Relaxed structures from a DFT study of an O vacancy near the interface of amorphous HfO2 on amorphous In3GaZn2O8

They can include metastable forms and reference structures, such as a clean host or a free molecule. Learned potentials proposed many of the starting structures, and made any amorphous part.

A reaction's end (Ga10HHf40In30O159Zn20, charge +1), relaxed in HSE06:
260
Lattice="11 0 0 0 11 0 0 0 26.6804" pbc="T T T"
O 4.301 5.634 0.361
O 5.005 10.975 0.548
Ga 0.831 4.208 0.682
O 3.377 8.27 0.683
In 9.508 2.063 0.873
O 10.334 5.351 0.902
Zn 4.978 1.898 1.044
O 0.353 7.746 1.026
O 7.475 9.67 1.405
O 6.927 5.451 1.561
O 8.804 7.43 1.649
Zn 6.851 7.599 1.587
In 9.619 9.57 1.741
O 0.52 2.702 1.819
O 0.693 10.194 1.818
In 1.761 1.002 2.015
O 1.864 5.141 1.959
In 4.617 9.571 2.018
In 3.607 6.524 2.108
Zn 7.156 0.432 2.178
O 9.185 0.552 2.434
O 3.51 2.219 2.389
O 6.368 2.342 2.436
In 8.819 5.311 2.413
Ga 0.686 6.54 2.409
Zn 5.867 4.178 2.486
O 9.095 3.26 2.79
O 5.251 7.714 2.794
O 3.012 10.52 3.011
Zn 2.971 3.854 3.266
O 2.076 7.419 3.257
O 4.538 5.085 3.487
O 5.72 10.772 3.487
O 10.449 6.043 3.652
In 1.446 9.295 3.674
Zn 4.19 0.954 3.828
Zn 7.671 2.442 3.935
O 10.195 9.191 3.852
In 10.952 3.429 3.967
O 0.64 1.337 4.226
O 7.87 5.697 4.292
In 9.882 0.214 4.479
In 9.172 7.477 4.647
O 1.799 4.036 4.745
In 5.705 6.632 4.695
O 7.205 8.166 4.8
O 7.943 0.717 4.929
In 6.564 10.001 5.281
O 3.433 1.398 5.498
O 9.788 3.711 5.638
O 7.037 3.133 5.668
O 3.777 6.947 5.678
O 1.781 9.336 5.728
Ga 8.073 4.683 5.864
In 1.491 1.153 6.219
In 2.577 5.285 6.217
O 4.675 9.763 6.274
O 6.286 5.553 6.367
O 10.611 0.087 6.483
O 9.844 7.955 6.537
Ga 3.29 8.518 6.496
Ga 4.214 0.454 6.892
In 7.592 1.451 6.946
Zn 5.485 3.631 6.874
Zn 0.254 9.21 6.951
O 7.38 10.385 7.179
O 5.534 1.603 7.392
O 3.807 4.284 7.497
O 8.793 5.317 7.471
O 1.002 5.533 7.483
In 10.566 3.988 7.657
O 2.702 0.312 7.9
O 0.831 2.259 7.912
Ga 9.14 7.054 7.935
O 9.057 2.322 8.059
Zn 6.355 6.074 8.186
O 2.806 8.137 8.238
In 10.297 0.606 8.556
O 7.532 7.572 8.743
O 6.319 4.098 8.81
O 0.453 9.787 8.841
Zn 1.48 6.741 8.97
In 7.021 9.678 9.07
Zn 2.133 1.929 9.346
O 10.411 7.039 9.279
Zn 5.403 1.327 9.402
In 4.293 4.477 9.543
In 2.603 9.797 9.519
O 4.992 10.39 9.58
O 7.271 1.262 9.714
In 8.018 3.372 9.729
O 9.025 10.055 9.727
O 10.042 4.236 9.785
O 5.267 6.435 9.846
O 3.976 2.463 9.893
Ga 10.497 8.818 10.249
O 2.657 5.675 10.256
O 10.422 1.19 10.524
O 1.339 8.079 10.702
O 2.32 0.443 10.752
Ga 9.806 5.909 10.754
In 7.013 7.078 10.981
O 8.012 5.282 11.139
In 3.783 7.198 11.142
In 8.501 0.586 11.233
O 1.65 2.956 11.192
O 6.66 9.1 11.161
O 9.17 7.67 11.322
Ga 5.168 10.143 11.533
In 10.618 3.016 11.577
O 3.584 9.154 11.61
O 8.53 2.707 11.742
Zn 0.753 0.384 11.842
In 3.57 1.91 11.935
O 4.044 4.065 12.1
In 2.041 4.777 12.103
O 10.886 5.243 12.149
O 10.804 9.69 12.097
O 5.425 0.869 12.249
O 5.428 6.752 12.557
In 1.34 8.337 12.789
Zn 8.052 4.22 12.851
O 8.09 10.745 13.046
In 9.126 8.802 13.082
O 10.862 1.492 13.195
Ga 5.008 5.084 13.238
O 2.625 6.606 13.162
O 2.643 1.044 13.621
O 6.408 4.045 13.745
O 5.266 9.865 13.727
O 10.709 7.502 13.85
O 1.22 3.921 13.954
Zn 5.882 8.037 14.015
O 7.747 7.743 14.102
Hf 6.434 0.369 14.267
Hf 10.958 5.578 14.314
Zn 3.424 10.382 14.324
O 9.187 4.589 14.377
Zn 9.844 0.674 14.709
Hf 1.205 2.033 14.736
O 2.254 8.774 14.697
O 4.356 5.255 14.988
O 5.204 1.89 15.083
Hf 3.187 6.948 15.311
O 0.579 0.003 15.533
O 8.215 0.172 15.494
Zn 8.264 6.73 15.593
O 10.381 2.41 15.677
Hf 5.86 3.84 15.709
O 1.459 5.941 15.726
O 4.907 7.989 15.704
O 9.985 5.91 16.24
O 7.535 2.661 16.295
O 3.248 10.691 16.29
O 5.929 10.779 16.256
O 2.412 2.393 16.37
Hf 9.195 3.861 16.365
O 6.984 5.376 16.351
Hf 1.498 9.665 16.669
Hf 4.382 1.231 16.849
O 7.689 7.917 17.098
O 2.521 7.728 17.234
Hf 5.904 8.929 17.287
Hf 7.875 0.805 17.35
O 4.87 3.355 17.382
O 10.831 8.254 17.386
Hf 0.586 6.334 17.539
O 10.983 3.966 17.643
Hf 1.785 3.093 18.105
O 9.65 10.609 18.118
O 8.481 4.566 18.2
O 6.007 1.235 18.319
O 5.244 7.302 18.305
Hf 6.903 5.951 18.37
O 2.126 5.096 18.511
Hf 9.111 8.663 18.452
O 7.329 10.009 18.505
O 9.061 2.001 18.58
O 2.099 10.073 18.564
O 3.373 1.846 18.732
O 4.818 9.763 18.913
O 0.815 1.622 19.14
Hf 3.42 8.213 19.133
Hf 5.23 2.919 19.419
Hf 9.876 3.767 19.443
O 10.63 5.897 19.412
O 8.127 7.071 19.463
O 5.93 4.799 19.63
Hf 10.037 0.591 19.825
O 1.472 7.718 19.773
Hf 2.513 0.435 20.063
Hf 6.269 10.995 20.122
O 9.979 8.579 20.328
Hf 1.629 5.77 20.41
O 3.663 6.599 20.382
O 6.809 2.171 20.534
O 0.738 3.899 20.567
O 4.533 0.931 20.738
O 8.714 4.618 20.826
O 0.612 10.778 20.883
O 8.298 10.85 20.866
O 4.197 3.534 21.026
O 2.994 9.45 21.018
O 9.82 2.233 21.114
Hf 9.304 6.543 21.118
Hf 0.72 8.83 21.377
O 2.237 1.791 21.711
Hf 4.561 5.412 21.835
O 6.056 9.798 21.8
O 0.249 6.733 21.907
Hf 7.554 3.356 21.989
O 7.94 7.723 22.033
Hf 0.5 2.616 22.165
O 2.481 5.389 22.197
O 6.505 5.032 22.406
Hf 4.139 2.104 22.601
Hf 4.282 9.158 22.628
Hf 8.093 9.639 22.557
O 5.089 7.254 22.872
O 10.207 9.443 22.966
O 8.923 5.67 23.124
O 3.994 0.062 23.205
O 6.168 2.264 23.175
O 1.919 8.243 23.158
O 0.414 4.105 23.528
O 4.17 4.068 23.456
O 8.639 2.942 23.65
Hf 1.335 6.093 23.66
Hf 7.154 6.649 23.672
O 0.407 1.179 23.784
H 1.785 8.739 23.99
O 8.436 0.093 24.159
O 7.294 8.686 24.256
O 3.223 1.962 24.541
Hf 9.556 4.486 24.731
O 4.024 9.116 24.746
Hf 10.29 10.625 24.665
O 2.924 6.155 24.858
O 6.017 0.246 24.981
Hf 7.209 1.975 24.974
O 5.712 5.795 25.022
O 10.91 6.19 25.092
Hf 4.048 0.123 25.286
Hf 4.009 4.265 25.415
Hf 1.302 1.964 25.465
O 8.314 6.136 25.506
Hf 4.426 7.335 25.759
O 10.745 3.272 26.009
Hf 7.213 9.9 26.014
O 5.472 2.935 26.075
O 8.17 3.517 26.054
O 9.354 9.205 26.104
O 2.234 3.688 26.222
O 10.791 0.737 26.28
Zn 6.846 4.944 26.406
Hf 9.805 7.149 26.51
O 6.064 8.239 26.539
O 2.447 0.678 26.605
O 7.88 0.916 26.649
In 1.501 9.241 26.614
